Relaxed point defects in LiCs2Ge3As (R3m)

Each is one defect in a periodic cell, named by the atoms that it adds and removes. Nearby atoms may have rearranged, and its site needn't be the most stable one. Unless it was free, the lattice is the bulk crystal's, which may come from another functional.

Ge in place of one Cs atom (As8Cs15Ge25Li8, charge -2, atomic moments summing to 0.4 μB), loosely relaxed in r2SCAN:
56
Lattice="-6.8685 -3.9655 -10.8011 0 -7.9311 10.8011 -6.8685 3.9655 10.8011" pbc="T T T"
As -6.701 -3.984 -9.337
Li -6.857 -3.894 -6.646
Ge -6.87 -6.413 -5.963
Ge -4.651 -2.663 -5.925
Ge -8.997 -2.587 -5.9
As -6.852 -7.863 -3.914
As -3.382 -1.93 -3.899
As -10.284 -1.805 -3.914
Cs -6.885 -3.927 -2.204
Li -10.17 -1.93 -1.385
Li -6.837 -7.89 -1.292
Li -3.335 -1.974 -1.271
Ge -6.829 -10.425 -0.556
Ge -4.608 -6.679 -0.566
Ge -9.004 -6.544 -0.57
Ge -3.308 -4.533 -0.585
Ge -1.087 -0.787 -0.568
Ge -12.308 -0.666 -0.605
Ge -5.568 -0.694 -0.595
Ge -8.076 -0.573 -0.595
Ge -10.3 -4.302 -0.507
As -3.318 -5.997 1.462
Ge -8.972 -5.04 1.545
As -6.817 0.049 1.464
Cs -3.982 -2.408 2.51
Cs -6.876 -7.732 2.591
Cs -10.072 -1.823 2.608
Li -10.327 -5.803 3.9
Li -3.45 -5.9 4.147
Li -6.781 0.03 4.149
Ge -10.306 -8.332 4.742
Ge -12.49 -4.668 4.83
Ge -8.161 -4.612 4.776
Ge -3.4 -8.406 4.855
Ge -5.652 -4.681 4.932
Ge -1.283 -4.619 4.871
Ge -6.874 -2.47 4.941
Ge -8.986 1.297 4.86
Ge -4.66 1.363 4.881
Cs -6.885 -7.892 6.655
Cs -10.364 -1.949 6.66
Cs -3.392 -1.837 6.68
As -6.878 -3.926 6.985
Cs -10.224 -5.895 7.949
Cs -6.704 -0.049 8.107
Cs -3.444 -5.718 8.177
Li -6.714 -3.881 9.515
Ge -8.939 -2.781 10.212
Ge -6.725 -6.365 10.265
Ge -4.696 -2.513 10.271
Cs -10.308 -5.887 12.063
Cs -6.875 0.029 12.154
Cs -3.304 -6.574 12.251
As -3.597 -3.145 12.456
Cs -6.865 -3.994 13.437
Cs -6.895 -3.911 17.482

Ge in place of one Li atom (As8Cs16Ge25Li7, charge +1), relaxed in r2SCAN:
56
Lattice="-6.8685 -3.9655 -10.8011 0 -7.9311 10.8011 -6.8685 3.9655 10.8011" pbc="T T T"
As -7.228 -4.205 -9.407
Ge -6.514 -3.763 -6.817
Ge -6.819 -6.306 -6.161
Ge -8.905 -2.808 -6.153
Ge -4.678 -2.657 -5.322
As -6.811 -7.596 -3.984
As -10.005 -2.122 -3.979
As -2.967 -1.726 -3.645
Cs -6.912 -3.991 -2.564
Li -6.893 -7.986 -1.275
Li -10.352 -2.005 -1.281
Li -3.598 -2.097 -1.169
Ge -1.391 -0.804 -0.895
Ge -6.987 -10.512 -0.52
Ge -4.715 -6.778 -0.481
Ge -9.04 -6.701 -0.53
Ge -3.49 -4.58 -0.462
Ge -10.311 -4.509 -0.523
Ge -12.585 -0.798 -0.548
Ge -8.225 -0.707 -0.493
Ge -5.701 -0.746 -0.498
Cs -6.937 -3.994 1.342
As -10.312 -5.98 1.513
As -6.959 0.015 1.54
As -3.45 -6.073 1.558
Cs -10.25 -2.024 2.641
Cs -3.534 -2.038 2.62
Cs -6.878 -7.86 2.663
Li -10.272 -5.95 4.133
Li -3.405 -5.92 4.171
Li -6.859 0.01 4.153
Ge -10.104 -8.521 4.82
Ge -12.407 -4.503 4.815
Ge -1.245 -4.472 4.837
Ge -4.543 1.172 4.849
Ge -8.127 -4.678 4.89
Ge -5.601 -4.689 4.88
Ge -6.874 -2.495 4.878
Ge -9.064 1.248 4.94
Ge -3.451 -8.448 4.956
Cs -3.509 -2.013 6.735
Cs -6.895 -7.871 6.781
Cs -10.269 -1.972 6.793
As -6.868 -3.954 6.92
Cs -10.254 -5.912 8.147
Cs -3.512 -5.923 8.096
Cs -6.86 -0.043 8.082
Li -6.859 -3.968 9.536
Ge -6.942 -6.47 10.291
Ge -9.056 -2.784 10.298
Ge -4.696 -2.726 10.274
Cs -3.54 -5.983 12.025
Cs -6.949 -0.08 12.018
Cs -10.461 -6.033 12.2
Cs -6.913 -4.01 13.401
Cs -6.72 -3.778 17.4

Ge in place of one Li atom (As8Cs16Ge25Li7, charge -1), loosely relaxed in r2SCAN:
56
Lattice="-6.8685 -3.9655 -10.8011 0 -7.9311 10.8011 -6.8685 3.9655 10.8011" pbc="T T T"
As -7.008 -4.115 -9.263
Ge -6.386 -4.006 -6.103
Ge -7.247 -6.548 -6.032
Ge -8.671 -2.795 -5.991
Ge -4.702 -2.181 -5.92
As -7.008 -7.986 -3.941
As -10.061 -2.08 -3.898
As -3.196 -1.661 -3.857
Cs -6.943 -3.949 -2.539
Li -6.885 -8.045 -1.304
Li -10.361 -1.965 -1.278
Li -3.458 -1.965 -1.314
Ge -1.3 -0.77 -0.749
Ge -4.744 -6.685 -0.583
Ge -3.51 -4.489 -0.569
Ge -6.91 -10.521 -0.51
Ge -9.031 -6.693 -0.523
Ge -10.316 -4.498 -0.514
Ge -12.546 -0.814 -0.528
Ge -8.187 -0.697 -0.493
Ge -5.655 -0.744 -0.512
Cs -6.996 -3.95 1.367
As -10.3 -5.973 1.525
As -3.492 -5.968 1.457
As -6.905 0.017 1.535
Cs -6.842 -7.942 2.638
Cs -3.458 -2.001 2.607
Cs -10.486 -1.891 2.676
Li -3.567 -5.785 4.051
Li -10.337 -5.965 4.163
Li -6.8 0.12 4.159
Ge -12.511 -4.581 4.833
Ge -4.342 1.093 4.832
Ge -9.996 -8.555 4.851
Ge -3.027 -8.153 4.873
Ge -1.261 -5.069 4.869
Ge -8.247 -4.573 4.915
Ge -5.716 -4.603 4.858
Ge -6.983 -2.395 4.885
Ge -9.084 1.308 4.858
Cs -3.511 -2.071 6.731
Cs -10.543 -1.826 6.686
Cs -6.824 -7.819 6.771
As -6.932 -3.866 6.919
Cs -3.338 -5.975 8.065
Cs -10.323 -5.894 8.111
Cs -6.944 0.023 8.085
Li -6.866 -3.956 9.543
Ge -9.079 -2.709 10.219
Ge -6.899 -6.462 10.291
Ge -4.691 -2.722 10.289
Cs -3.427 -6.032 12.05
Cs -10.435 -5.961 12.141
Cs -6.999 -0.026 12.091
Cs -6.79 -3.992 13.425
Cs -6.55 -4.081 17.49

Ge in place of one Li atom (As8Cs16Ge25Li7, charge -3), relaxed in r2SCAN:
56
Lattice="-6.8685 -3.9655 -10.8011 0 -7.9311 10.8011 -6.8685 3.9655 10.8011" pbc="T T T"
As -6.994 -4.066 -9.207
Ge -6.326 -3.813 -6.557
Ge -7.139 -6.409 -6.108
Ge -4.553 -2.349 -6.058
Ge -8.61 -2.892 -5.42
As -6.97 -7.83 -4.001
As -10.978 -1.804 -3.785
As -3.144 -1.671 -3.792
Cs -6.756 -3.998 -2.671
Li -6.866 -8.068 -1.337
Li -10.326 -2.037 -1.35
Li -3.458 -1.992 -1.286
Ge -1.339 -0.791 -0.78
Ge -4.731 -6.722 -0.582
Ge -3.49 -4.527 -0.564
Ge -6.926 -10.553 -0.493
Ge -9.007 -6.731 -0.516
Ge -10.283 -4.525 -0.466
Ge -12.563 -0.859 -0.502
Ge -5.637 -0.768 -0.49
Ge -8.173 -0.738 -0.527
Cs -6.974 -4.002 1.353
As -10.275 -6.051 1.545
As -3.479 -6.013 1.465
As -6.933 -0.003 1.523
Cs -6.902 -8.149 2.737
Cs -3.371 -1.939 2.679
Cs -10.486 -1.818 2.654
Li -3.516 -5.794 4.09
Li -10.349 -6.067 4.203
Li -6.684 0.176 4.155
Ge -12.545 -4.573 4.764
Ge -4.277 1.125 4.762
Ge -3.168 -8.177 4.895
Ge -1.319 -4.898 4.865
Ge -8.243 -4.583 4.887
Ge -5.704 -4.618 4.852
Ge -6.962 -2.398 4.852
Ge -8.935 1.388 4.908
Ge -9.944 -8.607 5.038
Cs -10.499 -1.821 6.577
Cs -6.702 -7.957 6.747
Cs -3.501 -1.957 6.746
As -6.938 -3.864 6.898
Cs -10.383 -6.099 8.035
Cs -6.933 0.135 8.021
Cs -3.356 -5.938 8.065
Li -6.851 -3.97 9.536
Ge -9.067 -2.747 10.216
Ge -6.892 -6.493 10.265
Ge -4.667 -2.746 10.292
Cs -3.407 -6.075 12.119
Cs -10.423 -5.975 12.079
Cs -7.001 -0.015 12.066
Cs -6.76 -4.001 13.55
Cs -6.911 -3.776 17.491

Ge in place of one Li atom (As8Cs16Ge25Li7, charge -2, atomic moments summing to 0.4 μB), loosely relaxed in r2SCAN:
56
Lattice="-6.8685 -3.9655 -10.8011 0 -7.9311 10.8011 -6.8685 3.9655 10.8011" pbc="T T T"
As -7.006 -4.265 -9.561
Ge -6.683 -3.409 -7.254
Ge -6.859 -6.104 -5.814
Ge -8.716 -2.809 -5.631
Ge -4.745 -2.747 -5.568
As -6.867 -7.93 -3.897
As -10.892 -1.711 -3.747
As -2.964 -1.694 -3.663
Cs -6.848 -4.027 -2.625
Li -10.203 -2.086 -1.354
Li -6.873 -8.069 -1.293
Li -3.575 -2.128 -1.223
Ge -1.357 -0.86 -1.031
Ge -12.5 -0.874 -0.856
Ge -6.933 -10.602 -0.717
Ge -4.731 -6.78 -0.452
Ge -9.009 -6.732 -0.501
Ge -10.29 -4.537 -0.475
Ge -8.165 -0.725 -0.468
Ge -3.487 -4.589 -0.424
Ge -5.624 -0.745 -0.434
Cs -6.96 -3.937 1.358
As -10.292 -6.036 1.545
As -3.441 -6.1 1.581
As -6.928 0.006 1.574
Cs -3.325 -1.867 2.724
Cs -10.48 -1.838 2.691
Cs -6.891 -7.823 2.78
Li -10.355 -5.976 4.183
Li -3.331 -5.928 4.206
Li -6.769 0.144 4.176
Ge -12.453 -4.405 4.797
Ge -1.242 -4.386 4.79
Ge -4.409 1.207 4.813
Ge -8.134 -4.633 4.876
Ge -5.591 -4.649 4.863
Ge -6.87 -2.44 4.87
Ge -9.085 1.268 4.917
Ge -10.046 -8.523 4.971
Ge -3.524 -8.462 4.953
Cs -6.857 -7.981 6.837
Cs -10.321 -1.966 6.796
Cs -3.461 -1.913 6.778
As -6.857 -3.921 6.904
Cs -10.378 -6.04 8.043
Cs -6.847 0.029 7.972
Cs -3.435 -5.925 8.07
Li -6.859 -3.977 9.529
Ge -6.892 -6.483 10.316
Ge -9.069 -2.81 10.306
Ge -4.668 -2.759 10.292
Cs -6.935 -0.045 12.025
Cs -10.549 -6.056 12.15
Cs -3.298 -6.046 12.158
Cs -6.835 -4.055 13.413
Cs -6.911 -3.696 17.169

As in place of one Cs atom (As9Cs15Ge24Li8, charge +2), relaxed in r2SCAN:
56
Lattice="-6.8685 -3.9655 -10.8011 0 -7.9311 10.8011 -6.8685 3.9655 10.8011" pbc="T T T"
As -6.946 -3.952 -9.31
Li -6.846 -3.947 -6.714
Ge -9.004 -2.704 -5.99
Ge -6.874 -6.473 -5.945
Ge -4.655 -2.706 -5.927
As -10.261 -1.96 -3.961
As -6.89 -7.928 -3.899
As -3.403 -1.989 -3.888
Cs -6.627 -4.132 -3.005
Li -10.483 -1.841 -1.451
Li -6.733 -7.905 -1.317
Li -3.414 -2.131 -1.314
Ge -4.467 -6.817 -0.563
Ge -12.6 -0.681 -0.567
Ge -6.985 -10.384 -0.527
Ge -3.283 -4.64 -0.54
Ge -1.385 -0.676 -0.527
Ge -10.603 -4.211 -0.406
Ge -6.065 -1.631 -0.351
Ge -8.454 -5.823 -0.284
Ge -8.528 -0.572 -0.266
As -8.248 -3.159 0.301
As -3.287 -6.078 1.507
As -10.124 -5.68 1.546
As -6.895 -0.339 1.587
Cs -6.771 -7.464 2.646
Cs -3.72 -2.309 2.626
Cs -10.36 -1.938 2.956
Li -3.412 -5.956 4.136
Li -10.25 -5.891 4.263
Li -6.836 -0.044 4.266
Ge -10.289 -8.434 4.797
Ge -4.67 1.28 4.811
Ge -3.402 -8.448 4.884
Ge -12.473 -4.7 4.868
Ge -5.564 -4.71 4.949
Ge -1.256 -4.694 4.861
Ge -6.844 -2.544 4.946
Ge -9.005 1.255 4.866
Ge -8.074 -4.71 5.028
Cs -6.902 -8.003 6.596
Cs -3.432 -1.913 6.569
Cs -10.219 -2.087 6.778
As -6.752 -3.973 7.032
Cs -3.336 -5.986 7.924
Cs -10.337 -5.969 8.048
Cs -6.903 0.007 8.049
Li -6.662 -4.156 9.547
Ge -3.981 -2.728 10.142
Ge -6.573 -7.001 10.205
Ge -8.792 -2.841 10.332
Cs -3.333 -6.025 12.204
Cs -10.582 -5.899 12.218
Cs -7.042 0.112 12.183
Cs -6.891 -3.964 13.577
Cs -6.87 -3.992 17.507

As in place of one Cs atom (As9Cs15Ge24Li8, charge +4), relaxed in r2SCAN:
56
Lattice="-6.8685 -3.9655 -10.8011 0 -7.9311 10.8011 -6.8685 3.9655 10.8011" pbc="T T T"
As -6.963 -3.913 -9.294
Li -6.861 -3.946 -6.708
Ge -9.003 -2.681 -5.97
Ge -6.922 -6.459 -5.949
Ge -4.68 -2.719 -5.911
As -6.919 -7.938 -3.902
As -10.299 -1.981 -3.943
As -3.404 -2.027 -3.875
Cs -6.692 -4.105 -2.977
Li -10.479 -1.796 -1.421
Li -6.823 -7.852 -1.307
Li -3.453 -2.092 -1.308
Ge -4.447 -6.879 -0.6
Ge -6.978 -10.356 -0.5
Ge -3.336 -4.629 -0.523
Ge -10.577 -4.2 -0.462
Ge -12.606 -0.666 -0.55
Ge -1.371 -0.694 -0.512
Ge -6.048 -1.707 -0.301
Ge -8.479 -0.572 -0.303
Ge -8.438 -5.797 -0.227
As -8.239 -3.146 0.339
As -3.254 -6.059 1.471
As -10.182 -5.645 1.533
As -6.888 -0.349 1.591
Cs -6.747 -7.432 2.627
Cs -3.595 -2.211 2.605
Cs -10.474 -1.88 2.874
Li -3.366 -6.046 4.083
Li -10.357 -5.927 4.18
Li -6.859 -0.019 4.222
Ge -10.264 -8.449 4.798
Ge -6.814 -2.624 4.772
Ge -3.408 -8.487 4.898
Ge -12.527 -4.693 4.873
Ge -5.477 -4.68 4.94
Ge -1.334 -4.639 4.858
Ge -9.023 1.217 4.879
Ge -4.706 1.284 4.851
Ge -8.241 -4.61 5.058
Cs -6.874 -8.08 6.636
Cs -3.376 -1.855 6.624
Cs -10.336 -1.998 6.749
As -6.779 -4.212 6.969
Cs -3.301 -6.026 7.966
Cs -10.4 -5.996 8.062
Cs -6.924 0.064 8.06
Li -6.581 -4.082 9.54
Ge -3.949 -2.721 10.131
Ge -6.479 -7.057 10.206
Ge -8.824 -2.907 10.273
Cs -3.324 -5.969 12.196
Cs -10.545 -5.931 12.236
Cs -6.994 0.082 12.166
Cs -6.885 -3.99 13.549
Cs -6.89 -3.983 17.507

As in place of one Cs atom (As9Cs15Ge24Li8, charge -2), loosely relaxed in r2SCAN:
56
Lattice="-6.8685 -3.9655 -10.8011 0 -7.9311 10.8011 -6.8685 3.9655 10.8011" pbc="T T T"
As -6.785 -3.923 -9.352
Li -6.793 -3.928 -6.653
Ge -6.702 -6.468 -5.979
Ge -8.947 -2.575 -5.985
Ge -4.595 -2.645 -5.943
As -6.732 -7.929 -3.933
As -3.325 -1.92 -3.915
As -10.209 -1.846 -3.937
Cs -6.954 -4.008 -2.254
Li -6.883 -7.861 -1.3
Li -10.253 -2.056 -1.3
Li -3.367 -1.946 -1.25
Ge -9.209 -6.79 -0.718
Ge -10.487 -4.602 -0.722
Ge -6.793 -10.393 -0.595
Ge -3.283 -4.53 -0.593
Ge -12.386 -0.693 -0.591
Ge -1.175 -0.682 -0.581
Ge -5.562 -0.58 -0.594
Ge -4.72 -6.596 -0.477
Ge -8.07 -0.841 -0.429
As -10.248 -5.925 1.431
As -3.303 -5.986 1.479
As -6.818 0.143 1.486
Cs -5.332 -3.08 1.958
As -8.269 -4.786 2.502
Cs -6.752 -7.908 2.589
Cs -10.216 -1.92 2.614
Li -10.103 -5.836 4.089
Li -3.394 -5.811 4.152
Li -6.718 -0.024 4.165
Ge -3.338 -8.387 4.838
Ge -10.23 -8.326 4.805
Ge -12.323 -4.703 4.831
Ge -1.117 -4.67 4.823
Ge -8.93 1.305 4.838
Ge -4.604 1.377 4.837
Ge -8.079 -4.634 5.139
Ge -5.541 -4.659 5.21
Ge -6.802 -2.451 5.212
Cs -3.198 -1.833 6.262
Cs -6.85 -7.967 6.705
Cs -10.351 -1.907 6.71
As -6.153 -3.547 7.411
Cs -3.343 -5.962 8.056
Cs -10.291 -5.931 8.054
Cs -6.83 0.093 8.066
Li -7.03 -4.086 9.645
Ge -4.859 -2.821 9.713
Ge -7.024 -6.485 10.168
Ge -9.069 -2.817 10.186
Cs -3.402 -6.105 12.113
Cs -10.303 -5.941 12.091
Cs -7.006 0.117 12.113
Cs -6.698 -3.864 13.364
Cs -6.837 -3.932 17.448

As in place of one Cs atom (As9Cs15Ge24Li8, charge -4), relaxed in r2SCAN:
56
Lattice="-6.8685 -3.9655 -10.8011 0 -7.9311 10.8011 -6.8685 3.9655 10.8011" pbc="T T T"
As -6.794 -3.901 -9.374
Li -6.784 -4.025 -6.659
Ge -8.982 -2.727 -6.049
Ge -4.629 -2.644 -5.95
Ge -6.646 -6.525 -5.933
As -10.246 -2.043 -3.98
As -6.86 -7.986 -3.911
As -3.343 -1.916 -3.93
Cs -6.967 -4.077 -1.893
Li -6.903 -7.875 -1.348
Li -10.293 -2.126 -1.321
Li -3.406 -1.96 -1.29
Ge -9.055 -6.8 -0.811
Ge -6.806 -10.378 -0.625
Ge -4.615 -6.734 -0.582
Ge -10.369 -4.663 -0.618
Ge -3.391 -4.538 -0.579
Ge -12.442 -0.722 -0.626
Ge -8.134 -0.685 -0.596
Ge -5.609 -0.629 -0.616
Ge -1.236 -0.639 -0.591
As -6.891 0.058 1.439
As -3.41 -5.991 1.472
As -10.965 -5.251 1.79
As -8.542 -5.037 2.382
Cs -6.687 -7.855 2.513
Cs -4.127 -2.326 2.526
Cs -10.073 -1.928 2.599
Li -10.16 -6.101 4.07
Li -3.445 -5.774 4.142
Li -6.838 -0.088 4.117
Ge -12.249 -4.718 4.668
Ge -10.298 -8.506 4.786
Ge -3.388 -8.373 4.831
Ge -1.066 -4.725 4.754
Ge -4.646 1.185 4.793
Ge -8.964 1.321 4.817
Ge -8.244 -4.702 4.937
Ge -5.706 -4.703 5.026
Ge -6.977 -2.534 5.002
Cs -3.12 -1.939 6.49
Cs -6.928 -7.951 6.642
Cs -10.355 -1.959 6.692
As -6.194 -3.506 7.205
Cs -10.3 -5.867 7.968
Cs -3.41 -5.77 8.014
Cs -6.731 -0.086 8.098
Li -6.839 -3.952 9.53
Ge -6.913 -6.395 10.198
Ge -4.629 -2.875 10.312
Ge -8.944 -2.731 10.255
Cs -3.398 -5.93 12.049
Cs -10.289 -5.965 12.059
Cs -7.153 0.251 12.1
Cs -6.758 -3.837 13.368
Cs -6.843 -3.92 17.421

As in place of one Cs atom (As9Cs15Ge24Li8, charge +1, atomic moments summing to 0.5 μB), relaxed in r2SCAN:
56
Lattice="-6.8685 -3.9655 -10.8011 0 -7.9311 10.8011 -6.8685 3.9655 10.8011" pbc="T T T"
As -6.951 -3.943 -9.307
Li -6.853 -3.949 -6.7
Ge -6.864 -6.477 -5.94
Ge -9.007 -2.703 -5.943
Ge -4.658 -2.714 -5.921
As -6.882 -7.942 -3.897
As -10.276 -1.959 -3.915
As -3.388 -1.995 -3.892
Cs -6.608 -4.145 -2.949
Li -10.428 -1.863 -1.351
Li -6.791 -7.869 -1.288
Li -3.454 -2.102 -1.294
Ge -4.479 -6.802 -0.58
Ge -3.259 -4.632 -0.572
Ge -12.597 -0.674 -0.563
Ge -6.996 -10.376 -0.527
Ge -1.388 -0.669 -0.528
Ge -10.668 -4.274 -0.414
Ge -6.046 -1.597 -0.359
Ge -8.489 -5.855 -0.277
Ge -8.504 -0.467 -0.275
As -8.227 -3.146 0.285
As -3.301 -6.054 1.486
As -10.192 -5.734 1.526
As -6.87 -0.259 1.557
Cs -6.791 -7.442 2.632
Cs -3.751 -2.32 2.608
Cs -10.341 -1.967 2.889
Li -3.409 -5.96 4.128
Li -10.247 -5.902 4.231
Li -6.83 -0.047 4.234
Ge -10.29 -8.438 4.835
Ge -3.399 -8.46 4.875
Ge -12.464 -4.704 4.869
Ge -1.251 -4.696 4.861
Ge -6.846 -2.544 4.939
Ge -9.006 1.239 4.857
Ge -4.672 1.277 4.851
Ge -8.079 -4.708 5.019
Ge -5.568 -4.713 4.966
Cs -6.898 -8.006 6.615
Cs -3.426 -1.929 6.59
Cs -10.232 -2.074 6.741
As -6.779 -3.96 7.031
Cs -3.335 -6.002 7.936
Cs -10.312 -5.956 8.073
Cs -6.893 -0.007 8.062
Li -6.622 -4.135 9.568
Ge -6.455 -6.971 10.147
Ge -3.982 -2.829 10.107
Ge -8.808 -2.85 10.312
Cs -3.347 -6.031 12.219
Cs -10.594 -5.888 12.211
Cs -7.042 0.111 12.178
Cs -6.878 -3.982 13.544
Cs -6.871 -3.991 17.51

As in place of one Cs atom (As9Cs15Ge24Li8, charge +3, atomic moments summing to 0.4 μB), relaxed in r2SCAN:
56
Lattice="-6.8685 -3.9655 -10.8011 0 -7.9311 10.8011 -6.8685 3.9655 10.8011" pbc="T T T"
As -6.959 -3.932 -9.295
Li -6.866 -3.944 -6.705
Ge -6.912 -6.469 -5.952
Ge -9.012 -2.708 -5.976
Ge -4.68 -2.71 -5.93
As -6.929 -7.921 -3.895
As -10.281 -1.964 -3.943
As -3.424 -2.001 -3.885
Cs -6.688 -4.107 -2.961
Li -10.509 -1.807 -1.426
Li -6.767 -7.879 -1.308
Li -3.419 -2.127 -1.31
Ge -4.471 -6.821 -0.582
Ge -3.289 -4.639 -0.564
Ge -12.617 -0.656 -0.561
Ge -7.004 -10.36 -0.505
Ge -1.399 -0.66 -0.507
Ge -10.559 -4.193 -0.415
Ge -6.027 -1.667 -0.289
Ge -8.489 -0.596 -0.308
Ge -8.431 -5.827 -0.214
As -8.233 -3.162 0.358
As -3.272 -6.072 1.474
As -10.182 -5.693 1.543
As -6.897 -0.284 1.575
Cs -3.572 -2.202 2.61
Cs -6.761 -7.588 2.659
Cs -10.485 -1.891 2.878
Li -3.36 -6.029 4.079
Li -10.344 -5.931 4.215
Li -6.859 -0.004 4.231
Ge -10.29 -8.447 4.809
Ge -6.805 -2.588 4.827
Ge -4.675 1.261 4.83
Ge -3.408 -8.472 4.885
Ge -12.511 -4.693 4.881
Ge -5.48 -4.664 4.917
Ge -1.298 -4.679 4.864
Ge -9.029 1.228 4.875
Ge -8.209 -4.609 5.03
Cs -6.899 -8.099 6.639
Cs -3.352 -1.858 6.611
Cs -10.336 -2.006 6.753
As -6.773 -4.167 6.959
Cs -3.305 -6.043 7.969
Cs -10.4 -5.982 8.08
Cs -6.917 0.055 8.068
Li -6.627 -4.068 9.523
Ge -3.958 -2.703 10.107
Ge -6.535 -7.028 10.168
Ge -8.802 -2.859 10.289
Cs -3.354 -5.99 12.201
Cs -10.539 -5.909 12.199
Cs -7.021 0.073 12.161
Cs -6.883 -3.993 13.554
Cs -6.894 -3.986 17.494

As in place of one Cs atom (As9Cs15Ge24Li8, charge -1, atomic moments summing to 0.5 μB), loosely relaxed in r2SCAN:
56
Lattice="-6.8685 -3.9655 -10.8011 0 -7.9311 10.8011 -6.8685 3.9655 10.8011" pbc="T T T"
As -6.771 -3.915 -9.345
Li -6.798 -3.928 -6.663
Ge -6.708 -6.453 -5.971
Ge -8.937 -2.582 -5.975
Ge -4.607 -2.648 -5.949
As -6.725 -7.915 -3.926
As -10.199 -1.865 -3.922
As -3.338 -1.927 -3.919
Cs -6.909 -3.981 -2.325
Li -6.855 -7.874 -1.3
Li -10.244 -2.024 -1.29
Li -3.354 -1.94 -1.252
Ge -9.177 -6.763 -0.721
Ge -10.451 -4.592 -0.727
Ge -6.779 -10.389 -0.59
Ge -3.276 -4.525 -0.604
Ge -12.377 -0.688 -0.585
Ge -1.163 -0.675 -0.574
Ge -5.549 -0.581 -0.599
Ge -4.736 -6.573 -0.47
Ge -8.052 -0.861 -0.422
As -10.293 -5.963 1.428
As -3.293 -5.977 1.473
As -6.801 0.144 1.484
Cs -5.329 -3.082 1.909
As -8.336 -4.798 2.534
Cs -6.745 -7.954 2.591
Cs -10.264 -1.851 2.614
Li -10.18 -5.881 4.125
Li -3.358 -5.848 4.136
Li -6.741 0.018 4.146
Ge -10.241 -8.35 4.824
Ge -3.35 -8.392 4.838
Ge -12.345 -4.689 4.827
Ge -1.133 -4.648 4.841
Ge -8.942 1.307 4.834
Ge -4.594 1.347 4.854
Ge -8.095 -4.659 5.092
Ge -5.495 -4.616 5.181
Ge -6.747 -2.451 5.18
Cs -3.175 -1.82 6.306
Cs -6.837 -7.972 6.712
Cs -10.346 -1.903 6.705
As -6.207 -3.582 7.373
Cs -3.331 -5.967 8.074
Cs -10.3 -5.942 8.058
Cs -6.828 0.106 8.074
Li -7.033 -4.089 9.651
Ge -4.845 -2.806 9.749
Ge -7.027 -6.498 10.165
Ge -9.087 -2.824 10.175
Cs -3.393 -6.148 12.136
Cs -10.285 -5.924 12.079
Cs -7.041 0.143 12.13
Cs -6.729 -3.882 13.383
Cs -6.839 -3.932 17.45

As in place of one Cs atom (As9Cs15Ge24Li8, charge -3, atomic moments summing to 0.4 μB), loosely relaxed in r2SCAN:
56
Lattice="-6.8685 -3.9655 -10.8011 0 -7.9311 10.8011 -6.8685 3.9655 10.8011" pbc="T T T"
As -6.808 -3.907 -9.37
Li -6.778 -4.008 -6.66
Ge -6.688 -6.522 -5.979
Ge -8.974 -2.74 -6.021
Ge -4.622 -2.659 -5.941
As -10.251 -2.006 -3.981
As -6.801 -7.987 -3.944
As -3.349 -1.937 -3.918
Cs -6.941 -3.993 -1.993
Li -6.882 -7.874 -1.374
Li -10.296 -2.049 -1.341
Li -3.412 -1.951 -1.286
Ge -9.043 -6.704 -0.702
Ge -10.473 -4.592 -0.712
Ge -6.82 -10.383 -0.62
Ge -4.623 -6.712 -0.588
Ge -3.394 -4.524 -0.589
Ge -12.448 -0.711 -0.621
Ge -8.132 -0.659 -0.584
Ge -5.61 -0.631 -0.594
Ge -1.242 -0.645 -0.588
As -6.886 0.08 1.448
As -3.419 -5.974 1.464
As -10.841 -5.275 1.658
As -8.461 -5.079 2.338
Cs -4.068 -2.302 2.54
Cs -6.683 -7.921 2.57
Cs -10.063 -1.959 2.613
Li -10.156 -6.072 4.028
Li -3.459 -5.816 4.14
Li -6.831 -0.094 4.12
Ge -10.287 -8.509 4.757
Ge -3.38 -8.391 4.848
Ge -12.322 -4.76 4.771
Ge -1.135 -4.707 4.78
Ge -4.639 1.178 4.804
Ge -8.958 1.305 4.835
Ge -8.218 -4.726 4.891
Ge -5.681 -4.71 5.024
Ge -6.963 -2.546 4.991
Cs -3.156 -1.92 6.543
Cs -6.921 -7.936 6.655
Cs -10.335 -1.978 6.684
As -6.25 -3.551 7.196
Cs -10.237 -5.875 7.976
Cs -3.416 -5.801 8.042
Cs -6.806 -0.055 8.046
Li -6.852 -3.943 9.535
Ge -6.897 -6.384 10.203
Ge -8.958 -2.729 10.252
Ge -4.656 -2.868 10.377
Cs -10.289 -5.957 12.06
Cs -3.423 -5.962 12.08
Cs -7.122 0.197 12.093
Cs -6.791 -3.873 13.392
Cs -6.845 -3.964 17.437
